Relaxed crystal structures

Ti3Si4 (Cmcm), relaxed in PBEsol:
{"group": "Cmcm", "cell": {"a": 3.474, "b": 9.215, "c": 12.619}, "sites": [["Ti", "4c", 0, 0.0548, 0.25], ["Ti", "8f", 0, 0.3313, 0.0969], ["Si", "4a", 0, 0, 0], ["Si", "4c", 0, 0.7816, 0.25], ["Si", "8f", 0, 0.3812, 0.6071]]}

Ti2Si3 (Fmmm), relaxed in PBEsol:
{"group": "Fmmm", "cell": {"a": 6.858, "b": 7.014, "c": 11.972}, "sites": [["Ti", "8f", 0.25, 0.25, 0.25], ["Ti", "8h", 0, 0.2199, 0], ["Si", "8i", 0, 0, 0.188], ["Si", "16n", 0.1939, 0, 0.4031]]}
